Relaxed crystal structures

Na3OsO5 (P3121), relaxed in r2SCAN:
{"group": "P3_121", "cell": {"a": 5.513, "c": 13.365}, "sites": [["Na", "3a", 0.2723, 0, "1/3"], ["Na", "6c", 0.0961, 0.3844, 0.9191], ["Os", "3b", 0.3902, 0, "5/6"], ["O", "3b", 0.7083, 0, "5/6"], ["O", "6c", 0.1623, 0.8395, 0.9404], ["O", "6c", 0.171, 0.66, 0.7689]]}

Sr2GaOsO6 (I4/m), relaxed in r2SCAN:
{"group": "I4/m", "cell": {"a": 5.499, "c": 7.918}, "sites": [["Sr", "4d", 0, 0.5, 0.25], ["Ga", "2b", 0, 0, 0.5], ["Os", "2a", 0, 0, 0], ["O", "4e", 0, 0, 0.2482], ["O", "8h", 0.2144, 0.2851, 0]]}

Ba2ScOsO6 (Fm-3m), relaxed in r2SCAN:
{"group": "Fm-3m", "cell": {"a": 8.157}, "sites": [["Ba", "8c", 0.25, 0.25, 0.25], ["Sc", "4b", 0.5, 0.5, 0.5], ["Os", "4a", 0, 0, 0], ["O", "24e", 0.2417, 0, 0]]}

Na2OsTaO6 (P21/c), relaxed in r2SCAN:
{"group": "P2_1/n", "cell": {"a": 5.413, "b": 5.453, "c": 7.71, "beta": 90}, "sites": [["Na", "4e", 0.4976, 0.0248, 0.2502], ["Ta", "2d", 0, 0, 0.5], ["Os", "2a", 0, 0, 0], ["O", "4e", 0.9409, 0.9886, 0.2478], ["O", "4e", 0.2072, 0.2879, 0.0299], ["O", "4e", 0.2885, 0.7917, 0.0302]]}

Li2OsTaO6 (R3), relaxed in r2SCAN:
{"group": "R3", "cell": {"a": 5.106, "c": 13.611}, "sites": [["Li", "3a", 0, 0, 0.285], ["Li", "3a", 0, 0, 0.7826], ["Os", "3a", 0, 0, -0.0008], ["Ta", "3a", 0, 0, 0.5013], ["O", "9b", 0.0457, 0.3361, 0.0773], ["O", "9b", 0.6565, 0.9524, 0.5779]]}

Na2OsNbO6 (R-3), relaxed in r2SCAN:
{"group": "R-3", "cell": {"a": 5.45, "c": 13.401}, "sites": [["Na", "6c", 0, 0, 0.2498], ["Os", "3a", 0, 0, 0], ["Nb", "3b", 0, 0, 0.5], ["O", "18f", 0.0038, 0.4455, 0.7492]]}

Ba3Zr2Os2O12 (Pn-3m), relaxed in r2SCAN:
{"group": "Pn-3m", "origin": 2, "cell": {"a": 8.13}, "sites": [["Ba", "6d", 0.25, 0.75, 0.75], ["Os", "4b", 0, 0, 0], ["Zr", "4c", 0.5, 0.5, 0.5], ["O", "24k", 0.995, 0.995, 0.2419]]}

Ba3Ti2Os2O12 (Pn-3m), relaxed in r2SCAN:
{"group": "Pn-3m", "origin": 2, "cell": {"a": 7.911}, "sites": [["Ba", "6d", 0.25, 0.75, 0.75], ["Os", "4b", 0, 0, 0], ["Ti", "4c", 0.5, 0.5, 0.5], ["O", "24k", 0.9969, 0.9969, 0.2488]]}

Ba3Zr2Os2O12 (Pn-3m), relaxed in HSE06:
{"group": "Pn-3m", "origin": 2, "cell": {"a": 8.101}, "sites": [["Ba", "6d", 0.25, 0.75, 0.75], ["Os", "4b", 0, 0, 0], ["Zr", "4c", 0.5, 0.5, 0.5], ["O", "24k", 0.9948, 0.9948, 0.2418]]}

Sr2AlOsO6 (Fm-3m), relaxed in HSE06:
{"group": "Fm-3m", "cell": {"a": 7.704}, "sites": [["Sr", "8c", 0.25, 0.25, 0.25], ["Al", "4b", 0.5, 0.5, 0.5], ["Os", "4a", 0, 0, 0], ["O", "24e", 0.2528, 0, 0]]}

Ag2OsTaO6 (P21/c), relaxed in r2SCAN:
{"group": "P2_1/n", "cell": {"a": 5.482, "b": 5.498, "c": 7.798, "beta": 89.99}, "sites": [["Ag", "4e", 0.5002, 0.0059, 0.2501], ["Ta", "2d", 0, 0, 0.5], ["Os", "2a", 0, 0, 0], ["O", "4e", 0.9607, 0.9929, 0.2475], ["O", "4e", 0.2091, 0.2856, 0.0196], ["O", "4e", 0.2859, 0.7904, 0.0198]]}

Ba3Zr2Os2O12 (P63/mmc), relaxed in r2SCAN:
{"group": "P6_3/mmc", "cell": {"a": 5.859, "c": 18.851}, "sites": [["Ba", "2a", 0, 0, 0], ["Ba", "4f", "1/3", "2/3", 0.1415], ["Zr", "4f", "2/3", "1/3", 0.0635], ["Os", "4e", 0, 0, 0.1839], ["O", "6g", 0.5, 0, 0], ["O", "12k", 0.8438, 0.6876, 0.124], ["O", "6h", 0.152, 0.304, 0.25]]}

Ba3Zr2Os2O12 (P-4m2), relaxed in r2SCAN:
{"group": "P-4m2", "cell": {"a": 5.736, "c": 8.155}, "sites": [["Ba", "1b", 0.5, 0.5, 0], ["Ba", "1c", 0.5, 0.5, 0.5], ["Ba", "1d", 0, 0, 0.5], ["Os", "2g", 0, 0.5, 0.2498], ["Zr", "2g", 0, 0.5, 0.7628], ["O", "2g", 0, 0.5, 0.0119], ["O", "2g", 0, 0.5, 0.4943], ["O", "8l", 0.247, 0.2626, 0.2549]]}
